Relaxed surfaces of K2Sc3Te6 (C2/m)

Miller indices refer to the conventional cell with roughly a = 7.2 Å, b = 12.4 Å, c = 8.9 Å, beta = 105.7°. A slab's termination, or an adsorbate's site, needn't be the most stable one. Unless it was free, the lattice is the bulk crystal's, which may come from another functional.

A (001) slab (4 K, 6 Sc and 12 Te atoms), relaxed in r2SCAN:
22
Lattice="7.1718 0 0 3.5859 6.2146 0 0 0 32.6044" pbc="T T F"
K 3.584 4.156 8.153
Te 1.217 0.057 10.35
Te 4.802 2.027 10.341
Te 8.302 4.149 10.34
Sc 2.396 2.101 12.045
Sc 5.955 4.142 12.045
Sc 9.556 6.205 12.045
Te 3.558 0.007 13.733
Te 7.174 2.061 13.733
Te 3.589 4.168 13.75
K 4.778 2.065 16.301
K 8.345 4.149 16.303
Te 2.364 2.047 18.854
Te 5.95 4.154 18.872
Te 9.566 6.208 18.872
Sc 3.568 0.01 20.559
Sc 7.169 2.072 20.559
Sc 3.556 4.114 20.559
Te 4.822 2.066 22.264
Te 8.322 4.187 22.264
Te 4.735 6.158 22.255
K 2.369 2.059 24.451

A (131) slab (8 K, 12 Sc and 24 Te atoms), relaxed in r2SCAN:
44
Lattice="10.6136 0 0 4.8381 11.443 0 0 0 25.3871" pbc="T T F"
Te 5.249 1.129 7.619
Te 8.487 8.791 7.602
K 8.718 1.745 7.737
Te 6.951 4.902 7.714
K 10.44 5.852 7.727
Te 1.609 2.691 8.212
Te 3.276 6.494 8.216
Sc 4.378 3.777 8.294
Sc 5.997 7.548 8.308
Te 4.861 10.26 8.263
Sc 7.569 11.4 8.333
K 6.259 0.772 10.942
K 9.444 8.324 10.932
Te 4.458 3.747 11.119
Te 6.061 7.502 11.136
Sc 1.724 2.643 11.166
Sc 3.314 6.448 11.159
Sc 4.969 10.25 11.188
Te 7.69 11.369 11.181
Te 9.645 1.532 11.276
Te 11.217 5.332 11.258
Te 12.871 9.165 11.274
Te 1.865 2.565 14.112
Te 3.477 6.374 14.113
Te 5.131 10.207 14.129
Sc 9.786 1.454 14.221
Te 8.658 4.17 14.207
Sc 11.379 5.289 14.199
Sc 13.034 9.091 14.228
Te 7.052 0.349 14.268
Te 10.287 8.037 14.251
K 5.251 3.325 14.445
K 6.904 7.215 14.455
Sc 7.132 0.32 17.093
Sc 8.779 4.139 17.054
Te 11.487 5.279 17.124
Sc 10.351 7.991 17.079
Te 9.9 1.406 17.175
Te 13.072 9.046 17.171
K 2.792 2.351 17.651
K 5.908 9.687 17.66
Te 9.397 10.638 17.673
Te 6.261 2.967 17.768
Te 7.861 6.748 17.785

A (10-1) slab (8 K, 12 Sc and 24 Te atoms), relaxed in r2SCAN:
44
Lattice="9.7658 0 0 0 12.4293 0 0 0 25.3899" pbc="T T F"
Te 4.484 2.071 7.602
Te 4.484 10.358 7.602
K 1.535 4.002 7.74
Te 4.398 6.215 7.723
K 1.535 8.427 7.74
Te 8.425 6.215 8.18
Sc 6.324 0 8.346
Te 8.398 2.058 8.264
Sc 6.315 4.152 8.298
Sc 6.315 8.277 8.298
Te 8.398 10.371 8.264
K 3.42 2.111 10.933
K 3.42 10.318 10.933
Te 6.222 4.187 11.125
Te 6.222 8.242 11.125
Te 6.212 0 11.198
Sc 8.295 2.085 11.187
Sc 8.341 6.215 11.152
Sc 8.295 10.344 11.187
Te 0.578 0 11.284
Te 0.618 4.147 11.261
Te 0.618 8.283 11.261
Te 8.138 2.068 14.129
Te 8.177 6.215 14.106
Te 8.138 10.361 14.129
Sc 0.414 0 14.238
Sc 0.461 4.13 14.203
Te 2.544 6.215 14.192
Sc 0.461 8.3 14.203
Te 2.533 2.027 14.265
Te 2.533 10.402 14.265
K 5.336 4.104 14.457
K 5.336 8.325 14.457
Sc 2.431 6.215 17.044
Sc 2.44 2.062 17.092
Te 0.358 4.157 17.126
Te 0.358 8.273 17.126
Sc 2.44 10.367 17.092
Te 0.331 0 17.21
K 7.22 2.212 17.65
K 7.22 10.217 17.65
Te 4.357 0 17.667
Te 4.271 4.144 17.788
Te 4.271 8.286 17.788

A (151) slab (10 K, 15 Sc and 30 Te atoms), relaxed in r2SCAN with the first 19 atoms held:
55
Lattice="12.8179 0 0 -0.5747 13.4434 0 0 0 26.1021" pbc="T T F"
Te 3.387 10.7 11.421
Sc 0.477 10.961 11.595
K 6.886 10.971 11.577
Te 10.386 11.253 11.709
Te 6.065 7.612 12.189
Sc 3.156 7.903 12.303
K 9.565 7.894 12.321
Te 0.246 8.164 12.477
Te 8.761 4.524 12.894
Sc 5.834 4.825 13.051
Te 2.907 5.125 13.208
Te 11.422 1.485 13.626
Sc 8.513 1.746 13.799
K 2.104 1.755 13.781
Te 5.603 2.038 13.914
Te 0.708 11.84 14.393
K 4.208 12.122 14.525
Sc 10.617 12.131 14.507
Te 7.707 12.392 14.681
Te 3.157 12.48 7.253
K 6.542 12.959 7.844
Te 11.3 0.536 7.919
Sc 0.639 12.749 8.249
Te 6.063 9.525 8.3
Sc 3.292 9.955 8.718
Te 0.251 10.1 8.767
Te 8.81 6.341 9.043
K 12.254 6.836 9.081
Te 11.333 3.03 9.172
Te 3.028 7.098 9.404
Sc 6.012 6.928 9.48
K 2.314 3.654 9.932
Sc 8.497 3.8 10.212
Te 5.685 4.041 10.161
Te 1.358 0.359 10.796
Sc 11.195 0.565 10.934
Te 8.3 0.947 10.921
Te 3.368 8.702 15.181
Sc 0.474 9.084 15.168
Te 10.311 9.291 15.306
Te 5.983 5.608 15.941
Sc 3.172 5.85 15.891
K 9.355 5.996 16.17
Sc 5.657 2.721 16.622
Te 8.641 2.552 16.698
Te 0.335 6.62 16.93
K 12.233 2.813 17.021
Te 2.859 3.308 17.059
Te 10.842 12.993 17.335
Sc 7.802 13.138 17.384
Te 5.606 0.124 17.802
Sc 10.454 10.343 17.853
Te 0.368 9.113 18.184
K 4.552 10.133 18.258
Te 7.936 10.612 18.849

A (100) slab (12 K, 18 Sc and 36 Te atoms), relaxed in r2SCAN:
66
Lattice="8.8544 0 0 0 24.8586 0 0 0 25.707" pbc="T T F"
Te 1.19 14.52 7.529
Te 1.472 18.787 7.465
Te 1.191 2.125 7.608
Te 1.484 6.351 7.554
Te 3.287 10.427 8.122
Te 3.266 22.897 8.107
K 7.126 18.901 8.837
K 7.138 6.455 8.928
K 6.857 14.036 8.971
K 6.862 1.648 9.056
Sc 2.078 16.63 9.228
Sc 2.088 4.207 9.334
Sc 2.123 12.767 9.445
Sc 2.319 20.51 9.435
Sc 2.132 0.356 9.503
Sc 2.338 8.075 9.516
Te 3.706 14.68 10.712
Te 3.718 2.25 10.805
Te 3.833 18.594 10.787
Te 3.848 6.165 10.884
Te 3.744 10.577 10.881
Te 3.738 22.989 10.866
Te 8.849 16.659 11.139
Te 0.097 20.791 11.116
Te 0.006 4.228 11.248
Te 0.108 8.355 11.185
Te 8.83 12.491 11.244
Te 8.835 0.07 11.294
Sc 1.416 2.135 12.848
K 5.964 8.448 12.829
Sc 1.298 10.458 12.821
Sc 1.398 14.578 12.756
Sc 1.422 18.701 12.756
K 5.961 20.853 12.764
Sc 1.297 22.859 12.807
Sc 1.438 6.28 12.859
K 5.909 16.336 12.868
K 5.91 3.911 13.011
Te 2.921 12.506 14.124
Te 2.921 0.011 14.169
Te 2.836 16.651 14.231
Te 2.854 20.785 14.225
Te 2.854 8.412 14.293
Te 2.823 4.218 14.365
Te 8.053 18.684 14.715
Te 8.123 2.033 14.836
Te 8.077 6.3 14.769
Te 8.051 10.48 14.834
Te 8.104 14.533 14.778
Te 8.052 22.815 14.821
Sc 0.767 16.616 16.147
Sc 0.709 4.161 16.236
Sc 0.8 8.422 16.248
Sc 0.906 12.547 16.16
Sc 0.81 20.724 16.186
Sc 0.901 24.849 16.201
K 4.769 10.731 16.489
K 4.763 23.038 16.498
K 4.506 16.783 17.405
K 4.254 4.417 17.716
Te 1.695 2.072 17.931
Te 1.807 14.626 17.912
Te 1.362 6.301 18.026
Te 1.654 10.524 17.984
Te 1.636 18.648 17.969
Te 1.645 22.729 17.986

A (111) slab (12 K, 18 Sc and 36 Te atoms), relaxed in r2SCAN with the first 28 atoms held:
66
Lattice="12.129 0 0 2.8275 14.0686 0 0 0 28.9157" pbc="T T F"
Te 2.426 1.327 11.915
Te 3.84 8.361 11.915
Sc 12.175 3.034 12.232
Sc 13.589 10.069 12.232
Te 9.795 4.742 12.548
Te 11.209 11.776 12.548
Te 1.699 5.131 13.432
Te 3.112 12.165 13.432
K 4.692 3.313 13.718
Sc 11.474 6.846 13.711
K 6.106 10.348 13.718
Sc 12.887 13.881 13.711
Te 7.672 1.476 14.013
Te 9.086 8.51 14.013
Te 11.724 1.926 14.902
Te 13.137 8.96 14.902
K 2.575 0.088 15.198
Sc 9.336 3.59 15.205
K 3.988 7.123 15.198
Sc 10.749 10.624 15.205
Te 6.982 5.305 15.484
Te 8.395 12.34 15.484
Te 11.014 5.694 16.367
Te 12.428 12.728 16.367
Sc 7.22 0.368 16.684
Sc 8.634 7.402 16.684
Te 4.84 2.075 17
Te 6.254 9.11 17
Te 6.674 10.015 7.581
Te 1.368 0.266 8.033
Te 3.611 6.862 8.285
Sc 6.47 12.745 8.294
Te 5.435 0.777 8.664
K 11.357 12.966 9.107
K 10.046 5.815 9.182
Sc 2.963 2.263 9.341
Sc 4.506 9.572 9.445
Te 12.83 4.045 9.496
Te 14.232 11.05 9.45
Te 4.637 4.79 9.838
Sc 3.523 13.284 10.745
K 7.499 2.628 10.804
Sc 2.143 6.226 10.794
K 8.918 9.808 10.754
Te 5.989 11.735 10.825
Te 10.52 0.942 11.018
Te 11.961 7.96 10.975
Te 8.848 2.476 17.941
Te 10.289 9.494 17.898
Sc 6.537 4.21 18.122
K 13.311 7.808 18.112
Te 5.519 12.769 18.091
K 11.891 0.628 18.161
Sc 7.985 11.22 18.171
Te 4.043 5.646 19.078
Te 7.979 6.392 19.42
Sc 4.174 0.864 19.471
Te 9.405 13.455 19.465
Sc 5.717 8.174 19.575
K 10.763 4.621 19.734
K 12.28 11.539 19.809
Te 3.245 9.659 20.251
Te 5.069 3.574 20.63
Sc 5.037 11.76 20.622
Te 7.313 10.17 20.883
Te 2.006 0.421 21.334

A (110) slab (4 K, 6 Sc and 12 Te atoms), relaxed in r2SCAN:
22
Lattice="7.175 0 0 1.2008 8.7726 0 0 0 26.4245" pbc="T T F"
Te 6.498 1.134 7.554
Te 1.831 3.659 8.335
Sc 4.169 2.141 8.704
K 6.776 6.521 8.666
Te 4.146 8.669 9.771
Sc 0.573 1.67 10.146
Te 5.436 3.37 10.853
K 2.843 5.63 11.204
Te 7.763 8.213 11.659
Sc 4.182 1.013 12.304
Te 1.759 2.617 12.662
Te 4.246 7.56 13.763
Sc 0.622 0.391 14.12
Te 5.417 1.964 14.765
K 3.162 4.547 15.221
Te 7.744 6.807 15.571
Sc 5.433 8.507 16.278
Te 1.86 1.508 16.653
Sc 1.837 8.037 17.72
K 6.405 3.656 17.759
Te 4.174 6.518 18.089
Te 5.481 0.271 18.871

A (120) slab (10 K, 15 Sc and 30 Te atoms), relaxed in r2SCAN with the first 22 atoms held:
55
Lattice="8.8544 0 0 -3.8922 18.5762 0 0 0 27.5783" pbc="T T F"
Sc 1.508 3.537 11.625
Te 1.846 10.092 11.927
Te 0.197 0.957 12.065
Sc 0.535 7.498 12.383
K 3.016 16.772 12.399
Te 0.872 14.006 12.688
Te -0.776 4.92 12.87
K 5.935 2.154 13.16
Sc -0.438 11.429 13.175
Te -0.1 17.969 13.493
Te -1.749 8.835 13.632
Sc -1.411 15.39 13.934
Te 2.819 3.368 14.236
Te 6.133 12.81 14.374
Sc 1.508 0.774 14.693
K 3.989 10.049 14.708
Te 1.846 7.283 14.997
Te 5.16 16.773 15.18
Sc 0.535 4.706 15.485
K 3.016 14.007 15.469
Te 0.873 11.246 15.803
Te 8.079 2.112 15.941
Te 2.706 8.731 7.819
K 4.708 11.438 7.807
Te 1.604 12.849 8.388
K 3.68 15.628 8.607
Te 0.819 3.783 8.765
Sc 1.569 6.481 8.979
Sc 0.759 10.303 9.365
Te 0.695 16.85 9.428
Te -0.791 7.741 9.718
K 6.245 4.601 9.767
Te 3.544 2.134 10.048
Sc -0.238 14.241 10.144
Te -1.658 11.65 10.361
K 4.947 8.87 10.798
Sc -1.295 18.151 10.962
Te -2.681 15.576 11.166
Te 2.951 6.115 11.362
Sc -0.414 8.659 16.112
Te 6.922 6.112 16.56
Te -0.045 15.186 16.582
Sc -1.42 12.69 16.868
K 5.049 3.218 17.374
Te 2.773 0.533 17.538
Sc -2.43 16.212 17.583
K 3.883 7.605 17.932
Te 1.896 4.702 18.186
Te 6.698 10.062 18.26
Te 5.357 13.81 18.412
Sc 0.397 2.275 18.457
Sc -0.571 5.793 18.919
Te 0.099 8.639 19.091
Te -2.799 18.296 19.603
Te 7.334 3.493 20.105

A (130) slab (6 K, 9 Sc and 18 Te atoms), relaxed in r2SCAN with the first 13 atoms held:
33
Lattice="8.8544 0 0 -2.9192 12.0759 0 0 0 26.2265" pbc="T T F"
K 7.881 0.824 11.342
K 6.908 4.855 11.332
Te 4.765 2.208 12.188
Te 3.792 6.253 12.156
Te 2.819 10.24 12.155
Sc 2.481 3.794 13.101
Sc 1.508 7.804 13.126
Sc 0.535 11.837 13.113
Te -0.776 9.389 14.039
Te 1.171 1.357 14.071
Te 0.197 5.345 14.07
K 5.935 6.743 14.894
K 4.962 10.774 14.885
Te 2.058 7.951 8.107
Te 4.642 4.351 8.434
Te 5.653 0.259 8.452
Sc 3.674 1.95 9.609
Sc 2.574 5.622 9.692
K 5.437 8.906 9.708
Sc 1.45 10.263 9.7
Te 0.193 7.556 10.417
Te 1.169 3.362 10.468
Te -0.854 11.615 10.452
Te 3.797 4.042 15.81
Te 2.82 8.236 15.758
Te 1.924 12.059 15.774
Sc 2.54 1.335 16.526
K 7.407 2.692 16.518
Sc 1.416 5.976 16.535
Sc 0.315 9.648 16.618
Te -0.653 7.247 17.793
Te -1.664 11.338 17.774
Te 1.931 3.647 18.119

A (21-1) slab (14 K, 21 Sc and 42 Te atoms), relaxed in r2SCAN with the first 31 atoms held:
77
Lattice="15.2607 0 0 -6.1149 14.5762 0 0 0 28.78" pbc="T T F"
Sc -0.153 13.877 12.109
K 7.461 13.887 12.115
Te 7.924 10.413 12.323
Te 0.776 11.108 12.462
Sc 8.835 7.655 12.682
Te 1.634 4.202 12.903
Te 9.747 4.897 13.042
Sc 2.563 1.433 13.256
K 10.21 1.423 13.25
Te 4.534 12.524 13.496
Te -2.613 13.25 13.577
K -2.174 9.775 13.822
Sc 5.473 9.765 13.817
Te -1.711 6.3 14.031
Te 6.403 6.996 14.17
Sc -0.799 3.543 14.39
Te 7.26 0.09 14.61
Te 0.113 0.785 14.749
Sc 2.074 11.897 14.963
K 9.721 11.887 14.958
Te 10.16 8.411 15.203
Te 3.013 9.138 15.285
K 3.452 5.663 15.53
Sc 11.099 5.652 15.524
Te 3.915 2.188 15.739
Te 12.029 2.883 15.877
Sc -1.288 14.007 16.098
Te 6.771 10.553 16.318
Te -0.376 11.249 16.457
K 0.087 7.774 16.665
Sc 7.701 7.785 16.671
Te 6.034 1.696 7.491
Te 2.409 11.28 8.203
Sc 0.835 13.918 8.478
K 2.235 7.356 8.574
Te 2.729 4.006 8.742
Te 5.092 11.813 8.776
Sc 3.847 1.486 9.398
Te -1.545 13.119 9.598
Te -0.812 6.079 9.748
K -1.267 9.613 9.811
K 7.921 3.496 9.925
Te 7.488 7.045 9.988
Sc 6.325 9.478 10.224
Sc 0.467 3.579 10.439
Te 1.297 0.767 10.663
Te 2.394 14.565 10.663
Te 11.21 8.216 11.134
Sc 3.16 11.768 11.103
Te 3.899 8.924 11.428
K 4.618 5.482 11.464
Sc 12.316 5.645 11.621
Te 13.163 2.833 11.795
Te 5.109 2.087 11.859
Te 8.553 4.999 16.921
Te 0.499 4.252 16.985
Sc 1.347 1.44 17.159
K 9.044 1.603 17.316
Te 3.648 12.737 17.352
Te -3.662 13.446 17.646
Sc 4.387 9.893 17.677
Te 12.365 6.318 18.117
Te 5.154 7.096 18.117
Sc 13.196 3.507 18.342
Sc 1.223 12.183 18.556
Te 6.174 0.04 18.792
K 5.741 3.589 18.855
Te 14.474 1.006 19.032
K 8.815 12.048 18.969
Te 9.093 8.542 19.182
Sc 9.816 5.599 19.382
Te 10.933 3.079 20.038
Te 2.456 9.849 20.004
K 5.312 14.305 20.206
Sc 6.712 7.743 20.302
Te 5.138 10.382 20.577
Te 7.629 5.389 21.29

A (11-2) slab (12 K, 18 Sc and 36 Te atoms), relaxed in r2SCAN with the first 28 atoms held:
66
Lattice="13.4556 0 0 -1.2875 14.2921 0 0 0 27.4173" pbc="T T F"
Te 5.275 3.496 11.737
Sc 2.5 4.427 11.734
Te -0.274 5.358 11.73
Te 4.631 10.642 11.737
Sc 1.857 11.573 11.734
Te -0.918 12.504 11.73
K 9.86 6.289 12.39
K 9.217 13.435 12.39
Te 7.172 0.032 13.049
Sc 4.407 1.008 13.046
Te 1.622 1.957 13.035
Te 6.528 7.178 13.049
Sc 3.763 8.154 13.046
Te 0.978 9.103 13.035
Te 8.475 3.75 14.382
Sc 5.69 4.699 14.372
Te 2.926 5.675 14.368
Te 7.831 10.896 14.382
Sc 5.047 11.845 14.372
Te 2.282 12.821 14.368
K -0.407 6.565 15.027
K -1.051 13.711 15.027
Te 10.372 0.35 15.687
Sc 7.597 1.281 15.684
Te 4.822 2.211 15.68
Te 9.728 7.496 15.687
Sc 6.953 8.427 15.684
Te 4.179 9.357 15.68
Te 8.672 9.21 7.517
Te -0.16 6.573 7.799
Te 9.556 11.748 8.315
Sc 10.703 7.346 8.417
K 4.55 9.432 8.428
K 5.033 2.439 8.507
Te 9.711 4.893 9.007
Te 1.258 10.365 9.01
Te 1.853 3.223 9.065
Sc 12.558 4.112 9.301
Sc 12.051 11.024 9.483
Te 11.858 1.372 9.897
Te 3.356 6.885 10.408
Sc 0.62 7.799 10.393
Te 2.584 14.073 10.384
Sc 1.137 0.858 10.536
Te 11.261 8.75 10.8
K 7.912 9.72 11.02
K 8.706 2.497 11.171
K 0.747 10.357 16.246
K 1.541 3.133 16.398
Te 11.648 4.103 16.617
Sc 8.317 11.996 16.882
Sc 8.834 5.055 17.024
Te 6.098 5.969 17.009
Te 5.582 13.073 17.033
Te 11.051 11.482 17.521
Sc 10.858 1.83 17.934
Sc 10.351 8.742 18.116
Te 8.195 2.488 18.407
Te -0.257 7.961 18.41
Te 7.6 9.631 18.353
K 4.421 10.414 18.91
K 4.904 3.422 18.989
Sc 12.206 5.507 19
Te 13.353 1.106 19.102
Te 9.614 6.28 19.619
Te 0.781 3.643 19.9
